Relaxed structures from a DFT study of Mg on Ti's site at the stacking fault on (001) in TiSi2 (Fddd)

They can include metastable forms and reference structures, such as a clean host or a free molecule. Learned potentials proposed many of the starting structures, and made any amorphous part.

A guest at one site (MgSi72Ti35), relaxed in r2SCAN:
108
Lattice="7.1151 4.1322 0 -7.1573 4.1322 0 -1.1788 -2.0661 25.6527" pbc="T T T"
Si 1.16 0.673 1.023
Ti -1.2 2.066 1.026
Ti 3.559 2.066 1.026
Si -3.561 3.457 1.023
Si 1.197 3.457 1.023
Si 5.954 3.457 1.024
Si -1.24 4.806 1.024
Si 3.517 4.807 1.024
Ti 1.158 6.199 1.025
Ti 4.735 4.13 3.149
Si 0.016 1.388 3.152
Si -2.417 2.74 3.153
Si 2.341 2.74 3.153
Ti -4.78 4.13 3.15
Ti -0.023 4.13 3.15
Si -2.383 5.523 3.153
Si 2.374 5.523 3.153
Si -0.059 6.872 3.154
Ti 0.002 -0.001 5.281
Si -2.36 1.387 5.276
Si 2.397 1.388 5.275
Si -4.796 2.739 5.277
Si -0.04 2.74 5.275
Si 4.717 2.74 5.276
Ti -2.399 4.132 5.28
Ti 2.358 4.133 5.281
Si -0.005 5.52 5.276
Si -1.229 0.669 7.411
Ti -3.575 2.065 7.395
Ti 1.177 2.063 7.387
Si -5.926 3.451 7.412
Si -1.169 3.457 7.405
Si 3.587 3.458 7.41
Si -3.631 4.806 7.407
Si 1.129 4.811 7.413
Ti -1.225 6.194 7.395
Si 1.162 0.687 9.524
Ti -1.208 2.071 9.544
Ti 3.571 2.061 9.546
Si -3.562 3.438 9.549
Si 1.201 3.441 9.522
Si 5.97 3.441 9.547
Si -1.235 4.82 9.549
Si 3.507 4.817 9.547
Ti 1.161 6.197 9.578
Si -0.007 1.291 11.618
Si 2.367 2.841 11.618
Si -2.423 2.788 11.693
Ti -4.786 4.133 11.672
Ti -0.01 4.128 11.672
Ti 4.739 4.129 11.681
Si -2.372 5.474 11.693
Si 2.375 5.455 11.714
Si -0.056 6.94 11.712
Si -1.251 3.471 13.839
Si -3.551 4.798 13.837
Si -1.285 0.675 13.871
Ti -3.579 2.066 13.881
Mg 1.177 2.067 13.864
Si -5.936 3.31 13.866
Si 3.637 3.46 13.872
Si 1.134 4.956 13.864
Ti -1.223 6.205 13.88
Ti -0.008 0.014 16.009
Si -2.355 1.377 16.009
Si -4.809 2.77 16.016
Si 4.709 2.762 16.009
Ti -2.403 4.134 16.001
Ti 2.361 4.121 16.009
Si 0.005 5.501 16.015
Si 2.452 1.388 16.083
Si -0.096 2.753 16.083
Ti -2.378 0.002 18.16
Si -4.724 1.386 18.152
Si 0.039 1.396 18.175
Si -2.427 2.745 18.166
Si 2.318 2.739 18.176
Si -7.193 2.75 18.152
Ti -4.776 4.126 18.186
Ti -0.022 4.145 18.188
Si -2.374 5.525 18.166
Si -1.162 -0.673 20.292
Si -3.594 0.677 20.292
Si 1.163 0.678 20.304
Ti -5.959 2.066 20.281
Ti -1.204 2.067 20.298
Ti 3.559 2.065 20.299
Si -3.555 3.46 20.302
Si 1.194 3.457 20.304
Si -1.245 4.809 20.303
Si -1.215 0.676 22.421
Ti -3.576 2.066 22.425
Ti 1.181 2.068 22.429
Si -5.942 3.455 22.418
Si -1.181 3.46 22.424
Si 3.573 3.458 22.421
Si -3.619 4.806 22.425
Si 1.141 4.811 22.419
Ti -1.222 6.201 22.425
Ti -0.001 -0.002 24.547
Ti 2.357 4.132 24.547
Si -2.359 1.392 24.551
Si 2.397 1.39 24.552
Si -4.796 2.741 24.551
Si -0.039 2.741 24.552
Si 4.718 2.741 24.551
Ti -2.4 4.131 24.551
Si -0.004 5.524 24.55

A guest at one site (MgSi72Ti35), relaxed in r2SCAN:
108
Lattice="7.1151 4.1322 0 -7.1573 4.1322 0 -1.1788 -2.0661 25.6527" pbc="T T T"
Si 1.162 0.675 1.028
Ti -1.198 2.067 1.028
Ti 3.56 2.067 1.028
Si -3.561 3.456 1.026
Si 1.197 3.457 1.027
Si 5.955 3.457 1.027
Si -1.237 4.808 1.026
Si 3.518 4.807 1.027
Ti 1.159 6.199 1.03
Si 0.016 1.39 3.155
Si -2.414 2.741 3.155
Si 2.343 2.741 3.155
Ti -4.779 4.13 3.152
Ti -0.021 4.131 3.152
Ti 4.736 4.129 3.152
Si -2.382 5.522 3.156
Si 2.374 5.522 3.155
Si -0.058 6.872 3.155
Ti 0.002 0 5.28
Si -2.359 1.387 5.276
Si 2.397 1.387 5.279
Si -4.795 2.741 5.276
Si -0.039 2.74 5.278
Si 4.719 2.74 5.279
Ti -2.399 4.132 5.283
Ti 2.359 4.131 5.282
Si -0.003 5.519 5.278
Si -1.229 0.672 7.406
Ti -3.579 2.062 7.39
Ti 1.177 2.063 7.394
Si -5.926 3.455 7.406
Si -1.169 3.455 7.409
Si 3.59 3.454 7.413
Si -3.631 4.804 7.414
Si 1.129 4.804 7.409
Ti -1.221 6.194 7.394
Si 1.156 0.685 9.537
Si -3.545 3.433 9.538
Si 5.961 3.439 9.537
Si 3.503 4.822 9.538
Ti -1.199 2.067 9.551
Ti 3.559 2.064 9.569
Si 1.207 3.438 9.55
Si -1.245 4.818 9.55
Ti 1.16 6.192 9.55
Si 0.023 1.32 11.676
Si -2.413 2.796 11.689
Si 2.334 2.796 11.706
Ti -4.769 4.133 11.66
Ti -0.02 4.129 11.688
Ti 4.727 4.125 11.658
Si -2.375 5.466 11.707
Si 2.373 5.465 11.691
Si -0.062 6.941 11.674
Si -1.234 0.787 13.769
Si -5.93 3.347 13.773
Ti -3.58 2.069 13.885
Ti 1.163 2.068 13.87
Si -1.188 3.41 13.861
Si 3.58 3.408 13.855
Si -3.626 4.858 13.852
Si 1.141 4.855 13.859
Ti -1.209 6.199 13.87
Mg -0.004 0.004 15.987
Si -2.436 1.406 16.035
Si 2.483 1.415 16.001
Si -4.73 2.735 16.034
Si 4.627 2.723 16.003
Si -0.041 2.84 15.999
Ti -2.398 4.134 16.004
Ti 2.35 4.134 16.003
Si -0.004 5.433 15.998
Si 2.31 2.732 18.147
Si -2.353 5.538 18.146
Ti -2.369 -0.006 18.177
Si -4.731 1.384 18.163
Si 0.046 1.423 18.224
Si -7.207 2.715 18.225
Si -2.428 2.753 18.163
Ti -4.787 4.145 18.178
Ti -0.02 4.137 18.171
Si -1.153 -0.669 20.315
Si -3.59 0.675 20.294
Si 1.153 0.675 20.314
Ti -5.949 2.064 20.303
Ti -1.211 2.071 20.304
Ti 3.556 2.067 20.275
Si -3.566 3.464 20.294
Si 1.195 3.457 20.303
Si -1.237 4.814 20.304
Si -1.218 0.679 22.433
Ti -3.577 2.069 22.42
Ti 1.18 2.071 22.434
Si -5.939 3.456 22.433
Si -1.179 3.461 22.43
Si 3.575 3.456 22.42
Si -3.617 4.811 22.42
Si 1.136 4.806 22.43
Ti -1.219 6.198 22.434
Ti -0.001 0 24.555
Si -2.364 1.394 24.554
Si 2.397 1.391 24.555
Si -4.793 2.74 24.554
Si -0.04 2.741 24.558
Si 4.72 2.742 24.555
Ti -2.4 4.134 24.553
Ti 2.357 4.13 24.552
Si 0 5.525 24.558

A guest at one site (MgSi72Ti35), relaxed in r2SCAN:
108
Lattice="7.1151 4.1322 0 -7.1573 4.1322 0 -1.1788 -2.0661 25.6527" pbc="T T T"
Si 1.162 0.675 1.031
Ti -1.198 2.065 1.034
Ti 3.558 2.067 1.037
Si -3.562 3.454 1.03
Si 1.198 3.457 1.034
Si 5.952 3.456 1.031
Si -1.242 4.806 1.034
Si 3.518 4.809 1.03
Ti 1.156 6.199 1.034
Si 0.016 1.391 3.161
Si -2.414 2.741 3.161
Si 2.342 2.741 3.162
Ti -4.78 4.13 3.156
Ti -0.023 4.13 3.158
Ti 4.735 4.13 3.156
Si -2.385 5.521 3.162
Si 2.371 5.521 3.16
Si -0.059 6.872 3.161
Ti 0.001 -0.001 5.286
Si -2.361 1.387 5.283
Si 2.397 1.387 5.284
Si -4.797 2.74 5.283
Si -0.038 2.741 5.284
Si 4.718 2.742 5.285
Ti -2.399 4.132 5.286
Ti 2.359 4.132 5.287
Si -0.003 5.519 5.284
Si -1.23 0.672 7.416
Ti -3.579 2.064 7.398
Ti 1.178 2.063 7.399
Si -5.926 3.455 7.415
Si -1.17 3.456 7.415
Si 3.589 3.456 7.417
Si -3.63 4.804 7.417
Si 1.129 4.804 7.417
Ti -1.222 6.195 7.399
Si 1.153 0.688 9.548
Si -3.549 3.438 9.548
Si 1.207 3.436 9.549
Si 5.964 3.438 9.549
Si -1.247 4.82 9.55
Si 3.512 4.823 9.549
Ti -1.197 2.064 9.562
Ti 3.56 2.065 9.562
Ti 1.159 6.196 9.563
Si 0.019 1.33 11.695
Si -2.415 2.801 11.693
Si 2.348 2.801 11.698
Ti -4.777 4.13 11.667
Ti -0.019 4.126 11.675
Ti 4.737 4.135 11.675
Si -2.378 5.465 11.701
Si 2.372 5.462 11.699
Si -0.061 6.929 11.7
Si -1.206 0.726 13.846
Si -5.946 3.402 13.825
Si -1.198 3.407 13.848
Si 3.571 3.391 13.85
Si -3.612 4.866 13.823
Si 1.142 4.875 13.848
Ti -3.566 2.059 13.857
Ti 1.165 2.078 13.858
Ti -1.222 6.201 13.89
Si 2.431 1.426 15.92
Si -4.831 2.711 15.921
Ti 0.012 -0.002 15.987
Si -2.348 1.358 15.991
Si -0.055 2.782 15.992
Si 4.699 2.756 16.013
Ti -2.415 4.138 15.987
Ti 2.355 4.132 16.009
Si 0.015 5.515 16.012
Si -0.037 1.434 18.124
Si -7.264 2.698 18.147
Si -2.362 2.704 18.124
Mg -4.779 4.134 18.14
Si -2.295 5.571 18.145
Ti -2.376 0.001 18.166
Si -4.728 1.311 18.179
Si 2.329 2.825 18.181
Ti -0.021 4.138 18.166
Si -1.139 -0.665 20.282
Si -3.581 0.672 20.303
Ti -5.96 2.081 20.292
Ti -1.202 2.066 20.281
Ti 3.558 2.052 20.293
Si 1.181 3.464 20.303
Si -1.261 4.801 20.281
Si 1.123 0.678 20.35
Si -3.521 3.459 20.351
Si -1.218 0.677 22.43
Ti -3.579 2.058 22.436
Ti 1.181 2.079 22.436
Si 3.577 3.448 22.423
Si -5.928 3.464 22.439
Si -1.183 3.458 22.43
Si -3.629 4.802 22.44
Si 1.136 4.818 22.423
Ti -1.221 6.2 22.41
Ti 2.356 4.131 24.547
Ti -0.004 0 24.56
Si -2.356 1.395 24.563
Si 2.395 1.394 24.565
Si -4.796 2.739 24.565
Si -0.045 2.738 24.563
Si 4.721 2.738 24.555
Ti -2.399 4.13 24.56
Si -0.006 5.526 24.555

A guest at one site (MgSi72Ti35), relaxed in r2SCAN:
108
Lattice="7.1151 4.1322 0 -7.1573 4.1322 0 -1.1788 -2.0661 25.6527" pbc="T T T"
Si 1.155 0.684 1.034
Ti -1.2 2.066 1.018
Ti 3.556 2.055 1.048
Si -3.557 3.447 1.034
Si 5.953 3.455 1.04
Si -1.241 4.808 1.04
Ti 1.16 6.211 1.049
Si 1.206 3.461 1.051
Si 3.509 4.801 1.052
Si 0.012 1.392 3.163
Si -2.414 2.736 3.164
Si 2.343 2.738 3.177
Ti -4.782 4.129 3.156
Ti -0.026 4.131 3.17
Ti 4.737 4.129 3.171
Si -2.38 5.524 3.174
Si 2.372 5.524 3.177
Si -0.064 6.869 3.174
Ti -0.001 0.001 5.295
Si -2.362 1.385 5.292
Si 2.396 1.383 5.29
Si -4.797 2.744 5.291
Si -0.038 2.741 5.292
Si 4.715 2.739 5.296
Ti -2.398 4.13 5.295
Ti 2.358 4.131 5.299
Si -0.003 5.519 5.296
Si -1.231 0.671 7.424
Ti -3.58 2.063 7.405
Ti 1.177 2.062 7.405
Si -5.929 3.455 7.423
Si -1.169 3.456 7.424
Si 3.588 3.454 7.425
Si -3.628 4.805 7.424
Si 1.127 4.805 7.425
Ti -1.223 6.195 7.408
Si 1.153 0.687 9.556
Ti -1.198 2.064 9.568
Ti 3.561 2.064 9.568
Si -3.551 3.436 9.556
Si 1.207 3.435 9.556
Si 5.966 3.437 9.557
Si -1.245 4.822 9.558
Si 3.512 4.822 9.558
Ti 1.159 6.197 9.567
Si 0.018 1.329 11.704
Si -2.415 2.798 11.703
Si 2.345 2.801 11.702
Ti -4.777 4.131 11.679
Ti -0.019 4.129 11.679
Ti 4.738 4.13 11.679
Si -2.381 5.464 11.704
Si 2.375 5.463 11.704
Si -0.055 6.933 11.702
Si -1.217 0.74 13.848
Si -5.941 3.399 13.847
Si 3.572 3.395 13.849
Si -3.613 4.869 13.85
Si 1.14 4.869 13.846
Ti -3.579 2.066 13.874
Ti 1.178 2.07 13.871
Si -1.188 3.398 13.852
Ti -1.221 6.204 13.874
Ti -0.003 -0.001 15.981
Si -2.351 1.374 16.001
Si 2.405 1.374 15.989
Si -4.812 2.759 15.993
Si -0.048 2.767 15.99
Si 4.707 2.767 16.002
Ti -2.402 4.135 15.996
Ti 2.358 4.138 15.98
Si 0.011 5.514 15.993
Si -4.728 1.396 18.13
Si 0.042 1.4 18.118
Si -7.185 2.741 18.131
Si -2.423 2.734 18.138
Si 2.318 2.739 18.117
Ti -4.764 4.133 18.144
Ti -0.032 4.139 18.144
Si -2.377 5.536 18.137
Ti -2.376 0.004 18.172
Si 1.135 0.644 20.211
Si 1.224 3.491 20.21
Si -1.143 -0.664 20.287
Si -3.612 0.669 20.288
Ti -5.958 2.066 20.285
Ti -1.189 2.06 20.268
Ti 3.545 2.074 20.268
Si -3.557 3.445 20.269
Si -1.242 4.826 20.269
Si -1.292 0.634 22.414
Ti -3.578 2.07 22.417
Mg 1.179 2.068 22.415
Si -5.94 3.387 22.437
Si -1.245 3.494 22.389
Si 3.648 3.501 22.413
Si -3.554 4.774 22.389
Si 1.141 4.879 22.437
Ti -1.219 6.2 22.417
Si -2.345 1.401 24.544
Si 4.701 2.732 24.542
Ti -2.402 4.131 24.541
Ti -0.003 0.012 24.557
Si 2.436 1.394 24.621
Si -4.788 2.734 24.562
Si -0.08 2.739 24.621
Ti 2.357 4.119 24.558
Si -0.013 5.53 24.562

A guest at one site (MgSi72Ti35), relaxed in r2SCAN:
108
Lattice="7.1151 4.1322 0 -7.1573 4.1322 0 -1.1788 -2.0661 25.6527" pbc="T T T"
Ti -1.189 2.059 1.039
Ti 3.549 2.074 1.039
Si -3.558 3.445 1.038
Si 5.97 3.467 1.019
Si -1.242 4.818 1.038
Si 3.501 4.797 1.02
Ti 1.158 6.2 1.023
Si 1.138 0.643 1.098
Si 1.217 3.49 1.096
Ti 4.733 4.129 3.145
Si 0.023 1.394 3.186
Si -2.41 2.732 3.167
Si 2.332 2.734 3.184
Ti -4.77 4.126 3.175
Ti -0.034 4.134 3.176
Si -2.391 5.529 3.167
Si 2.372 5.523 3.174
Si -0.059 6.872 3.174
Ti 0 -0.004 5.305
Si -2.36 1.381 5.291
Si 2.397 1.383 5.304
Si -4.803 2.737 5.302
Si -0.043 2.743 5.304
Si 4.715 2.744 5.291
Ti -2.4 4.131 5.291
Ti 2.357 4.134 5.304
Si 0 5.522 5.302
Si -1.23 0.671 7.429
Ti -3.58 2.06 7.411
Ti 1.176 2.062 7.415
Si -5.926 3.455 7.433
Si -1.175 3.456 7.427
Si 3.585 3.454 7.429
Si -3.629 4.802 7.428
Si 1.124 4.803 7.433
Ti -1.225 6.196 7.412
Si 1.154 0.688 9.563
Ti -1.198 2.064 9.571
Ti 3.559 2.064 9.572
Si -3.554 3.433 9.561
Si 1.207 3.437 9.562
Si 5.964 3.436 9.562
Si -1.244 4.822 9.562
Si 3.509 4.82 9.562
Ti 1.159 6.195 9.576
Si 0.018 1.33 11.71
Si -2.413 2.799 11.707
Si 2.344 2.801 11.709
Ti -4.778 4.128 11.683
Ti -0.02 4.131 11.683
Ti 4.737 4.13 11.684
Si -2.383 5.464 11.709
Si 2.375 5.46 11.71
Si -0.058 6.933 11.708
Si -1.217 0.737 13.852
Ti -3.58 2.069 13.877
Ti 1.177 2.069 13.881
Si -5.944 3.398 13.854
Si -1.186 3.398 13.855
Si 3.572 3.4 13.854
Si -3.619 4.867 13.853
Si 1.141 4.867 13.854
Ti -1.222 6.2 13.88
Ti -0.002 0.002 15.986
Si -2.351 1.379 15.997
Si 2.402 1.378 16.001
Si -4.807 2.762 15.998
Si -0.05 2.766 16.003
Si 4.711 2.764 16.001
Ti -2.403 4.136 15.989
Ti 2.358 4.133 15.989
Si 0.004 5.506 16.002
Ti -2.379 0.005 18.147
Si -4.721 1.398 18.13
Si 0.031 1.397 18.126
Si -7.187 2.741 18.126
Si -2.434 2.74 18.13
Si 2.332 2.74 18.14
Ti -4.774 4.135 18.147
Si -2.372 5.53 18.139
Ti -0.018 4.136 18.162
Si -1.149 -0.668 20.254
Si -3.595 0.682 20.267
Si 1.151 0.675 20.255
Ti -5.96 2.055 20.258
Ti -1.197 2.078 20.259
Ti 3.559 2.068 20.289
Si 1.204 3.448 20.274
Si -3.559 3.456 20.267
Si -1.242 4.822 20.273
Si -1.256 0.673 22.337
Si -5.898 3.461 22.337
Ti -3.575 2.069 22.418
Ti 1.183 2.055 22.403
Si -1.192 3.466 22.396
Si 3.592 3.468 22.416
Si -3.631 4.8 22.415
Si 1.153 4.802 22.396
Ti -1.22 6.214 22.402
Mg 0.001 0 24.543
Si 2.471 1.433 24.545
Si 4.647 2.7 24.546
Si -0.039 2.812 24.523
Ti -2.399 4.13 24.544
Ti 2.356 4.133 24.543
Si -0.002 5.454 24.522
Si -2.422 1.427 24.57
Si -4.734 2.706 24.569
